Relaxed structures from a DFT study of an O vacancy near the interface of amorphous Al2O3 on amorphous InGaZnO4

They can include metastable forms and reference structures, such as a clean host or a free molecule. Learned potentials proposed many of the starting structures, and made any amorphous part.

A reaction's end (Al52Ga20HIn20O157Zn20, charge +1), relaxed in r2SCAN:
270
Lattice="11 0 0 0 11 0 0 0 25.6374" pbc="T T T"
Ga 8.21 3.574 0.033
O 7.613 9.435 0.137
O 0.274 9.857 0.296
In 2.638 3.952 0.511
Zn 3.45 0.487 0.703
O 5.754 7.222 0.706
Zn 6.731 10.961 0.782
In 9.389 8.864 1.044
O 5.811 3.139 1.104
Ga 5.761 5.333 1.12
In 3.629 7.522 1.091
O 1.429 7.673 1.138
In 0.059 6.097 1.174
O 3.901 5.387 1.3
Zn 0.007 2.942 1.54
O 9.19 3.735 1.538
O 0.067 1.034 1.646
O 2.977 2.177 1.642
O 3.321 9.76 1.612
O 9.245 6.869 1.792
Zn 1.446 9.52 1.891
O 0.991 4.483 2.223
O 5.683 0.228 2.365
Ga 5.871 2.068 2.546
O 8.827 10.348 2.49
O 6.441 5.511 2.905
Ga 10.331 0.221 3.1
O 4.305 7.674 3.127
Zn 8.473 5.955 3.286
O 7.461 1.856 3.401
Zn 8.921 2.984 3.429
Ga 2.883 2.077 3.466
In 4.284 9.855 3.512
O 0.5 9.786 3.577
O 0.995 6.796 3.778
H 9.372 8.04 3.786
O 4.688 2.663 3.866
Zn 5.031 4.677 4.032
Ga 1.342 4.922 4.013
O 2.978 0.397 4.121
In 7.437 10.839 4.133
O 9.423 4.556 4.337
Zn 2.862 7.144 4.309
Ga 10.803 8.12 4.293
O 10.126 1.464 4.442
O 1.675 3.039 4.43
In 6.007 7.289 4.382
O 6.059 9.347 4.469
O 3.224 5.207 4.568
Zn 1.707 10.336 5.088
O 7.868 6.771 5.152
O 2.96 8.862 5.166
O 6.228 4.11 5.542
Ga 5.563 2.391 5.616
O 8.787 10.05 5.556
Zn 0.077 3.027 5.672
O 6.56 0.908 5.824
O 0.849 4.967 5.908
In 8.334 4.814 6.096
O 10.821 8.286 6.139
O 5.011 6.802 6.182
In 2.746 4.082 6.418
In 9.753 0.633 6.463
O 3.997 2.3 6.603
In 8.683 8.212 6.684
O 0.846 10.839 6.754
O 9.508 2.768 6.87
Zn 0.324 6.501 6.916
In 3.857 8.297 6.999
Zn 2.575 0.966 7.216
O 1.361 2.619 7.237
O 4.169 10.412 7.314
O 9.429 6.268 7.439
Zn 5.646 5.446 7.461
In 6.347 10.837 7.615
O 1.811 7.625 7.692
O 7.032 8.826 7.819
Ga 0.744 9.223 7.771
O 7.363 4.478 7.908
O 4 4.5 8.021
O 8.423 0.467 8.113
In 8.056 2.579 8.547
O 6.038 1.884 8.58
Ga 4.376 2.728 8.588
O 10.096 9.081 8.691
In 0.256 3.116 8.936
O 3.285 1.196 9.129
Zn 8.515 5.552 9.102
O 4.197 8.361 9.103
Ga 3.867 10.25 9.211
O 5.902 6.161 9.332
O 1.923 9.78 9.261
O 10.915 1.156 9.544
O 9.425 3.829 9.659
Zn 2.249 7.678 9.654
In 6.298 8.198 9.701
O 5.695 10.429 9.803
O 1.75 3.95 10.048
In 9.342 10.925 9.969
Zn 1.593 0.468 10.123
Ga 9.993 7.94 10.209
O 8.316 7.108 10.269
O 4.553 3.431 10.399
Ga 4.698 5.302 10.403
O 0.488 6.948 10.421
Zn 6.099 1.268 10.539
O 8.046 1.524 10.569
O 3.199 6.424 10.798
Ga 2.9 3.001 11.227
O 9.748 9.416 11.353
In 1.244 5.362 11.641
O 2.143 1.403 11.673
In 9.17 2.838 11.76
O 3.373 9.373 11.806
Zn 7.539 6.303 12.007
Ga 4.231 7.528 11.989
O 5.896 8.511 11.967
O 5.442 5.949 12.066
O 5.196 1.243 12.221
O 10.946 3.706 12.244
O 8.109 4.544 12.396
Zn 4.988 10.346 12.386
O 2.857 4.226 12.567
O 10.104 1.074 12.769
Ga 0.924 1.281 13.031
O 8.312 7.771 13.246
Ga 9.799 8.979 13.157
Ga 2.284 9.124 13.306
O 0.545 8.289 13.426
Zn 4.36 4.906 13.46
O 3.249 7.373 13.51
Ga 5.929 2.043 13.669
O 7.787 2.19 13.745
O 0.616 5.623 13.675
Ga 6.698 8.462 13.775
O 1.535 10.765 13.876
O 5.876 3.842 14.031
Al 0.055 4.006 14.035
Al 7.746 4.072 14.059
O 6.251 10.216 14.052
O 0.986 2.531 14.33
Al 0.659 7.01 14.672
O 9.504 9.947 14.669
In 9.306 1.072 14.793
O 9.441 3.817 14.837
O 7.473 5.596 15.038
O 3.151 9.271 15.084
O 5.742 7.63 15.222
O 4.134 5.724 15.345
Al 3.661 7.54 15.321
O 5.311 1.463 15.355
Al 1.969 10.469 15.601
O 10.231 7.256 15.654
Al 6.179 10.948 15.656
O 3.079 3.426 15.814
Al 5.834 5.713 15.827
O 1.994 6.811 15.764
Al 8.661 6.509 16.038
Al 1.421 2.539 16.071
O 0.674 4.279 16.116
Al 2.461 5.073 16.076
O 7.81 0.339 16.219
Al 9.857 8.991 16.164
O 2.267 1.015 16.289
O 0.532 9.672 16.344
Al 4.606 2.785 16.384
O 8.19 8.249 16.367
O 10.541 1.881 16.473
Al 9.836 3.594 16.657
O 5.749 4.12 16.768
O 5.553 9.774 16.799
Al 6.52 8.231 16.93
O 8.076 2.828 17.241
O 8.933 5.162 17.195
O 3.982 7.692 17.294
O 6.641 6.404 17.375
Al 7.282 4.344 17.613
O 2.772 10.198 17.718
Al 7.894 1.174 17.767
O 4.31 1.956 17.903
O 2.544 5.223 17.851
Al 4.22 9.333 17.852
Al 1.04 9.6 18.044
Al 2.658 1.073 18.118
O 1.556 2.582 18.05
Al 2.748 6.891 18.314
O 10.168 9.093 18.431
O 10.329 3.519 18.482
Al 10.89 1.793 18.605
Al 1.164 4.311 18.605
O 1.388 7.968 18.551
O 6.488 0.555 18.664
O 9.321 0.816 18.735
O 6.746 8.515 18.72
O 0.87 0.204 18.807
O 0.13 5.753 18.881
Al 7.217 6.799 19.14
Al 9.466 5.048 19.195
Al 10.71 7.446 19.234
O 7.461 4.765 19.328
O 8.957 6.846 19.334
Al 5.114 1.538 19.443
O 4.575 9.38 19.646
Al 9.49 10.287 19.592
Al 6.398 9.993 19.785
O 3.372 0.915 19.877
O 3.481 6.75 19.928
O 1.889 4.242 20.322
O 0.45 1.912 20.421
O 5.963 2.852 20.42
O 5.976 6.423 20.375
O 8.017 10.161 20.49
Al 0.977 0.2 20.682
Al 4.85 7.785 20.729
Al 6.164 4.663 20.775
O 2.095 9.77 20.833
O 5.611 0.391 20.918
O 9.774 4.654 20.91
Al 3.759 10.501 20.933
Al 2.961 5.474 21.032
O 0.141 7.491 20.958
O 10.471 10.323 21.015
Al 1.302 2.995 21.449
O 6.193 8.81 21.479
O 4.387 4.582 21.648
Al 6.567 1.749 21.737
Al 0.073 5.773 21.746
Al 1.692 8.164 21.741
O 3.627 8.207 22.011
O 1.836 6.274 22.13
Al 7.638 9.556 22.097
O 8.234 2.264 22.264
O 7.187 4.802 22.309
Al 8.898 4.166 22.386
O 0.982 0.466 22.503
O 2.692 2.433 22.485
O 0.457 3.978 22.613
Al 10.643 10.19 22.804
O 3.857 10.919 22.751
Al 4.138 3.349 22.897
O 9.111 9.038 22.913
O 9.797 5.969 22.974
O 7.093 0.034 23.099
O 5.592 2.324 23.13
O 0.83 8.868 23.248
Al 2.44 0.834 23.305
Al 4.149 7.859 23.634
Al 8.426 1.235 23.728
Al 6.635 5.749 23.707
O 5.072 6.414 23.677
Al 9.336 7.451 23.696
Al 5.349 10.769 23.696
O 9.938 0.388 24.128
O 7.633 7.165 24.148
O 9.301 3.736 24.162
O 5.365 9.084 24.229
Al 0.086 3.895 24.295
O 4.059 3.416 24.672
O 2.849 8.012 24.776
O 2.084 0.496 24.963
Al 5.613 2.474 25.035
Al 1.073 8.388 24.99
O 7.507 1.886 25.146
O 10.371 7.61 25.122
O 5.163 0.695 25.229
O 6.812 4.746 25.201
O 1.011 5.059 25.241
Al 6.575 8.171 25.154
O 0.476 2.5 25.27
Al 0.337 0.681 25.467

A reaction's end (Al52Ga20HIn20O157Zn20, charge +1), relaxed in r2SCAN:
270
Lattice="11 0 0 0 11 0 0 0 25.6374" pbc="T T T"
Ga 8.39 3.862 0.249
H 9.332 6.708 0.211
O 0.212 9.832 0.22
O 7.67 9.487 0.315
In 2.673 3.895 0.517
Zn 3.553 0.493 0.686
O 5.792 7.236 0.677
Zn 7.076 0.244 0.874
O 1.465 7.741 0.98
Ga 5.707 5.315 1.075
In 3.69 7.587 1.054
O 5.781 3.218 1.154
O 9.145 5.548 1.217
O 3.855 5.444 1.258
In 0.275 6.066 1.283
In 9.362 8.966 1.416
Zn 10.997 2.834 1.57
O 9.076 2.862 1.62
O 3.297 9.797 1.635
O 0.312 0.91 1.702
O 3.058 2.134 1.66
Zn 1.409 9.704 1.851
O 1.06 4.307 2.191
O 5.75 0.3 2.37
O 8.686 10.772 2.524
Ga 5.751 2.131 2.576
O 6.372 5.51 2.857
Zn 8.384 5.66 3.043
Ga 10.337 0.336 3.149
O 4.295 7.696 3.092
O 0.867 6.654 3.442
Ga 2.835 2 3.474
Zn 8.834 2.812 3.545
O 0.382 9.78 3.503
In 4.263 9.888 3.522
O 7.105 2.106 3.841
Ga 10.514 8.004 3.781
O 4.561 2.717 3.895
Zn 4.938 4.724 4.002
Ga 1.296 4.819 3.986
Zn 2.742 7.134 4.14
O 2.894 0.344 4.215
O 9.366 4.48 4.3
In 6.034 7.331 4.294
In 7.374 10.961 4.263
O 1.651 2.978 4.436
O 10.078 1.486 4.542
O 3.134 5.246 4.53
O 6.033 9.398 4.475
O 7.982 6.867 4.84
Zn 1.55 10.129 5.048
O 2.91 8.776 5.089
Ga 5.7 2.443 5.514
O 6.149 4.253 5.529
O 10.628 8.063 5.59
O 8.785 10.12 5.605
Zn 0.073 2.915 5.68
O 0.807 4.922 5.86
O 6.604 0.943 6.022
In 8.258 4.988 5.971
O 5.087 6.814 6.112
In 2.745 4.047 6.368
O 4.106 2.337 6.561
In 8.727 8.257 6.626
In 9.792 0.519 6.739
Zn 0.268 6.57 6.673
O 0.853 10.734 6.752
In 3.875 8.271 6.899
Zn 2.724 0.915 7.049
O 9.681 2.623 7.082
O 1.458 2.54 7.188
O 9.374 6.288 7.335
O 4.138 10.369 7.285
Zn 5.622 5.384 7.381
O 1.748 7.66 7.566
In 6.377 10.82 7.733
O 7.401 4.435 7.798
O 7.011 8.788 7.758
Ga 0.84 9.275 7.914
O 3.952 4.514 8.012
O 8.415 0.402 8.37
O 10.12 8.897 8.444
Ga 4.347 2.715 8.529
O 6.014 1.893 8.64
In 8.031 2.567 8.551
In 0.216 3.075 8.805
Zn 8.5 5.547 9.009
O 4.174 8.295 9.021
O 3.294 1.155 9.064
Ga 3.848 10.191 9.191
O 5.909 6.094 9.27
O 10.913 1.077 9.396
O 1.939 9.742 9.364
Zn 2.236 7.548 9.548
In 6.287 8.141 9.625
O 9.424 3.866 9.651
O 5.647 10.391 9.831
Zn 1.621 0.549 10.026
O 1.651 3.926 10.022
Ga 9.962 7.935 10.054
O 8.289 7.097 10.197
Ga 4.67 5.277 10.335
In 9.349 0.196 10.404
O 4.489 3.41 10.373
O 0.454 6.934 10.36
Zn 5.983 1.344 10.548
O 7.92 1.72 10.653
O 3.176 6.39 10.764
Ga 2.835 3.031 11.2
O 9.744 9.362 11.261
O 2.145 1.402 11.638
In 1.172 5.352 11.612
In 9.141 3.034 11.709
O 3.398 9.344 11.798
O 5.409 5.911 12.011
Zn 7.486 6.36 11.954
Ga 4.215 7.499 11.963
O 5.906 8.457 11.964
O 5.178 1.215 12.259
O 10.969 3.644 12.29
Zn 5.019 10.312 12.343
O 10.065 1.003 12.469
O 8.113 4.654 12.454
O 2.793 4.224 12.573
Ga 0.869 1.249 12.93
Ga 9.8 8.934 13.07
O 8.303 7.776 13.226
Ga 2.283 9.116 13.277
Zn 4.344 4.878 13.426
O 0.541 8.274 13.392
O 3.245 7.356 13.495
O 0.531 5.617 13.634
Ga 5.943 2.024 13.68
O 7.808 2.2 13.735
Ga 6.686 8.45 13.78
O 1.492 10.752 13.83
O 5.872 3.828 14.015
Al 0.045 3.989 14.09
Al 7.729 4.092 14.079
O 6.259 10.206 14.059
O 0.787 2.372 14.348
O 9.512 9.991 14.546
Al 0.639 6.992 14.634
In 9.323 1.112 14.762
O 9.406 3.801 14.864
O 7.451 5.601 15.062
O 3.084 9.249 15.081
O 5.725 7.622 15.229
O 4.118 5.701 15.334
Al 3.628 7.521 15.308
O 5.338 1.462 15.378
O 10.203 7.271 15.599
Al 1.903 10.462 15.569
O 1.966 6.775 15.729
Al 6.197 10.94 15.666
O 3.054 3.383 15.785
Al 5.812 5.719 15.84
O 0.67 4.25 16.005
Al 8.649 6.513 16.047
Al 9.819 9.015 16.025
Al 1.381 2.5 16.069
Al 2.447 5.042 16.055
O 7.843 0.328 16.215
O 2.231 0.985 16.295
O 8.18 8.276 16.337
Al 4.592 2.773 16.395
O 0.457 9.697 16.352
O 10.507 1.878 16.524
Al 9.79 3.581 16.687
O 5.73 4.124 16.784
O 5.537 9.767 16.797
Al 6.514 8.236 16.934
O 8.937 5.17 17.201
O 8.061 2.833 17.258
O 3.957 7.677 17.28
O 6.651 6.408 17.383
Al 7.273 4.357 17.628
O 2.734 10.18 17.733
Al 7.904 1.167 17.772
O 2.505 5.206 17.832
Al 4.188 9.324 17.839
O 4.287 1.945 17.915
Al 2.635 1.051 18.136
O 1.539 2.584 18.051
Al 0.989 9.597 18.061
Al 2.73 6.873 18.312
O 10.326 3.531 18.512
O 1.375 7.953 18.535
O 6.485 0.55 18.649
Al 10.882 1.796 18.636
O 10.195 9.106 18.555
Al 1.173 4.299 18.671
O 6.76 8.517 18.717
O 0.866 0.213 18.838
O 9.313 0.832 18.777
O 0.143 5.744 18.96
Al 7.227 6.806 19.153
O 7.478 4.764 19.343
Al 9.467 5.052 19.255
O 8.963 6.846 19.348
Al 10.713 7.454 19.275
Al 5.113 1.528 19.456
O 4.571 9.369 19.63
Al 9.492 10.309 19.651
Al 6.397 9.992 19.781
O 3.364 0.896 19.897
O 3.478 6.735 19.922
O 5.993 2.835 20.429
O 1.931 4.221 20.351
O 5.974 6.413 20.366
O 0.466 1.924 20.462
O 8.005 10.181 20.513
Al 0.981 0.205 20.721
Al 4.854 7.782 20.701
Al 6.177 4.654 20.796
O 5.612 0.38 20.909
O 2.081 9.763 20.872
O 9.753 4.707 20.992
O 0.136 7.512 20.999
Al 3.768 10.476 20.956
Al 2.983 5.474 21.056
O 10.455 10.372 21.083
Al 1.321 3.002 21.495
O 6.199 8.802 21.463
O 4.406 4.567 21.652
Al 6.602 1.725 21.756
Al 0.07 5.806 21.813
Al 1.692 8.156 21.762
O 3.649 8.242 21.989
O 1.854 6.287 22.139
Al 7.606 9.597 22.123
O 8.261 2.328 22.3
O 7.191 4.834 22.336
Al 8.88 4.149 22.449
O 2.703 2.437 22.539
O 1.013 0.439 22.552
O 0.467 3.995 22.644
O 3.892 10.922 22.775
Al 4.169 3.347 22.919
Al 10.618 10.226 22.86
O 9.081 9.099 22.971
O 7.116 0.125 23.07
O 5.617 2.324 23.129
O 9.867 6.053 23.091
Al 2.477 0.826 23.336
O 0.755 8.806 23.323
O 5.021 6.417 23.648
Al 4.283 7.959 23.587
Al 6.593 5.775 23.724
Al 9.264 7.514 23.728
Al 5.393 10.874 23.742
Al 8.45 1.345 23.8
O 7.56 7.216 24.112
O 9.951 0.458 24.152
O 9.336 3.757 24.248
O 5.511 9.159 24.194
Al 0.131 3.91 24.335
O 4.122 3.456 24.684
O 3.03 8.254 24.753
O 2.107 0.405 24.98
Al 1.319 8.625 25.001
Al 5.715 2.547 25.064
O 7.511 1.918 25.205
O 6.807 4.721 25.19
O 1.086 5.07 25.247
Al 6.652 8.275 25.223
O 5.184 0.776 25.251
O 0.555 2.495 25.292
O 9.847 7.5 25.444
Al 0.365 0.678 25.467

A reaction's end (Al52Ga20HIn20O157Zn20, charge +1), relaxed in r2SCAN:
270
Lattice="11 0 0 0 11 0 0 0 25.6374" pbc="T T T"
O 7.542 9.521 0.183
O 0.376 9.946 0.195
Ga 8.372 3.947 0.351
In 2.609 3.91 0.486
Zn 6.884 0.275 0.652
Zn 3.569 0.524 0.69
O 5.743 7.203 0.716
In 9.447 9.314 0.828
Ga 5.667 5.294 1.092
In 3.613 7.528 1.061
O 1.393 7.74 1.129
O 5.773 3.217 1.154
In 0.085 6.116 1.203
O 3.818 5.404 1.282
O 9.053 5.54 1.297
O 9.093 2.825 1.605
Zn 0.008 2.873 1.637
O 3.363 9.782 1.572
O 0.362 0.959 1.715
O 3.061 2.17 1.656
Zn 1.492 9.65 1.853
O 0.998 4.413 2.176
O 5.791 0.275 2.328
O 8.838 10.564 2.427
Ga 5.791 2.113 2.564
H 9.612 7.872 2.744
O 6.343 5.476 2.887
Ga 10.396 0.262 3.11
Zn 8.352 5.618 3.121
O 4.262 7.663 3.092
Ga 2.835 2.004 3.457
Zn 8.876 2.792 3.531
O 0.443 9.719 3.507
In 4.277 9.847 3.48
O 0.908 6.671 3.583
O 7.181 2.026 3.77
O 4.59 2.655 3.899
Zn 4.944 4.661 4.033
Ga 1.304 4.833 3.983
Ga 10.674 8.012 3.966
O 2.899 0.317 4.122
In 7.37 10.889 4.112
Zn 2.772 7.107 4.199
O 9.388 4.436 4.347
In 6.008 7.273 4.29
O 1.62 2.974 4.398
O 6.046 9.334 4.408
O 10.109 1.425 4.489
O 3.152 5.199 4.556
O 7.954 6.795 4.892
O 2.927 8.777 5.114
Zn 1.624 10.181 5.072
Ga 5.653 2.377 5.539
O 6.17 4.167 5.544
O 8.768 10.038 5.457
Zn 0.068 2.961 5.681
O 10.634 8.095 5.76
O 6.528 0.837 5.905
O 0.822 4.918 5.886
In 8.272 4.907 6.025
O 5.069 6.792 6.128
In 2.741 4.033 6.396
In 9.742 0.526 6.515
O 4.074 2.3 6.588
In 8.653 8.213 6.595
O 0.807 10.734 6.737
Zn 0.257 6.525 6.764
In 3.852 8.251 6.929
O 9.631 2.624 7
Zn 2.671 0.919 7.138
O 1.425 2.53 7.194
O 4.093 10.364 7.296
Zn 5.623 5.379 7.407
O 9.36 6.276 7.381
O 1.714 7.663 7.608
In 6.314 10.793 7.659
O 7.381 4.418 7.842
O 6.997 8.771 7.758
Ga 0.789 9.28 7.914
O 3.964 4.491 8.014
O 8.395 0.383 8.154
In 8.048 2.533 8.537
O 6.033 1.856 8.621
Ga 4.37 2.702 8.562
O 10.08 9.008 8.589
In 0.219 3.041 8.843
O 4.166 8.296 9.036
O 3.293 1.148 9.113
Zn 8.498 5.505 9.061
Ga 3.84 10.188 9.212
O 5.9 6.099 9.285
O 1.922 9.742 9.357
O 10.922 1.073 9.482
Zn 2.233 7.567 9.579
O 9.414 3.798 9.651
In 6.283 8.135 9.652
O 5.673 10.366 9.779
O 1.686 3.891 10.015
In 9.321 10.934 10.027
Zn 1.614 0.498 10.123
Ga 9.969 7.891 10.128
O 8.292 7.072 10.224
O 4.522 3.408 10.377
Ga 4.683 5.274 10.376
O 0.462 6.896 10.356
Zn 6.07 1.242 10.54
O 8.025 1.517 10.582
O 3.188 6.399 10.775
Ga 2.87 2.997 11.203
O 9.755 9.36 11.29
In 1.192 5.318 11.606
O 2.158 1.391 11.689
In 9.159 2.846 11.75
O 3.383 9.365 11.805
O 5.427 5.926 12.033
Zn 7.519 6.294 11.985
Ga 4.219 7.511 11.973
O 5.894 8.483 11.952
O 5.2 1.216 12.227
O 10.943 3.667 12.259
O 8.11 4.548 12.394
Zn 4.988 10.323 12.407
O 2.836 4.228 12.539
O 10.1 1.044 12.723
Ga 0.918 1.263 13.027
Ga 9.8 8.949 13.101
O 8.305 7.761 13.212
Ga 2.287 9.124 13.306
Zn 4.344 4.891 13.448
O 0.547 8.279 13.398
O 3.253 7.368 13.503
O 0.587 5.613 13.64
Ga 5.927 2.035 13.669
O 7.786 2.185 13.729
Ga 6.694 8.446 13.765
O 1.528 10.754 13.892
O 5.871 3.837 14.015
Al 0.057 3.994 14.054
Al 7.743 4.069 14.054
O 6.252 10.201 14.056
O 0.971 2.501 14.335
Al 0.656 6.993 14.638
O 9.497 9.946 14.594
In 9.312 1.078 14.773
O 9.431 3.797 14.837
O 7.472 5.593 15.032
O 3.131 9.256 15.091
O 5.745 7.622 15.219
O 4.133 5.714 15.338
Al 3.652 7.528 15.318
O 5.323 1.46 15.364
O 10.218 7.252 15.605
Al 1.958 10.458 15.628
O 1.982 6.794 15.739
Al 6.191 10.942 15.661
O 3.079 3.416 15.819
Al 5.834 5.711 15.825
Al 8.655 6.505 16.04
Al 1.416 2.53 16.076
O 0.67 4.274 16.075
Al 2.457 5.064 16.075
Al 9.844 8.991 16.066
O 7.833 0.328 16.21
O 2.264 1.011 16.303
Al 4.608 2.777 16.399
O 8.197 8.259 16.357
O 0.488 9.681 16.362
O 10.539 1.879 16.479
Al 9.827 3.584 16.662
O 5.754 4.119 16.769
O 5.545 9.767 16.794
Al 6.525 8.235 16.93
O 8.082 2.823 17.238
O 8.939 5.16 17.19
O 3.97 7.682 17.285
O 6.656 6.407 17.367
Al 7.288 4.338 17.618
O 2.748 10.186 17.711
Al 7.911 1.165 17.766
O 2.528 5.224 17.848
Al 4.203 9.326 17.844
O 4.316 1.958 17.924
Al 2.655 1.075 18.138
O 1.55 2.593 18.057
Al 1.003 9.603 18.072
Al 2.741 6.89 18.32
O 10.329 3.53 18.499
O 10.194 9.113 18.541
O 6.5 0.55 18.645
Al 10.893 1.801 18.629
Al 1.163 4.318 18.632
O 1.386 7.969 18.563
O 6.75 8.517 18.715
O 0.876 0.217 18.834
O 9.328 0.829 18.759
O 0.133 5.765 18.898
Al 7.216 6.804 19.143
Al 9.467 5.067 19.201
O 7.479 4.758 19.331
O 8.954 6.855 19.322
Al 10.705 7.46 19.262
Al 5.143 1.543 19.468
O 4.564 9.364 19.636
Al 9.491 10.314 19.649
Al 6.396 9.992 19.783
O 3.349 0.926 19.887
O 3.475 6.751 19.929
O 1.888 4.252 20.341
O 0.453 1.927 20.448
O 5.974 6.408 20.363
O 6.025 2.819 20.472
O 8.006 10.18 20.514
Al 0.984 0.215 20.714
Al 4.856 7.78 20.728
Al 6.184 4.644 20.793
O 5.582 0.374 20.875
O 9.768 4.749 20.942
O 2.09 9.78 20.866
Al 3.776 10.511 20.925
Al 2.964 5.486 21.041
O 0.115 7.507 20.996
O 10.457 10.38 21.084
Al 1.304 3.014 21.471
O 6.201 8.793 21.477
O 4.399 4.6 21.635
Al 6.625 1.668 21.834
Al 0.058 5.815 21.788
Al 1.682 8.18 21.759
O 3.621 8.198 22.012
O 1.825 6.274 22.143
Al 7.6 9.626 22.137
O 8.303 2.361 22.31
O 7.218 4.864 22.328
Al 8.908 4.2 22.395
O 2.705 2.483 22.5
O 1.002 0.487 22.551
O 0.395 3.956 22.631
O 3.874 10.933 22.741
Al 4.168 3.391 22.908
Al 10.626 10.255 22.865
O 6.982 0.102 23.006
O 9.076 9.111 23.015
O 5.637 2.421 23.133
O 9.83 5.969 23.113
Al 2.493 0.874 23.29
O 0.771 8.852 23.273
Al 4.158 7.874 23.631
Al 6.626 5.771 23.734
O 5.056 6.415 23.691
Al 5.348 10.798 23.721
Al 9.305 7.49 23.767
Al 8.718 1.763 23.945
O 10.008 0.546 24.246
O 7.608 7.193 24.198
O 9.329 3.602 24.286
Al 0.13 3.966 24.331
O 5.348 9.103 24.257
O 4.095 3.491 24.678
O 2.841 8.026 24.762
O 2.195 0.58 24.958
Al 5.713 2.595 25.024
Al 1.082 8.398 24.997
O 5.177 0.79 25.202
O 7.488 1.941 25.21
O 6.801 4.701 25.192
O 1.032 5.175 25.209
Al 6.554 8.214 25.207
O 0.632 2.611 25.345
O 10.259 7.712 25.274
Al 0.495 0.785 25.48
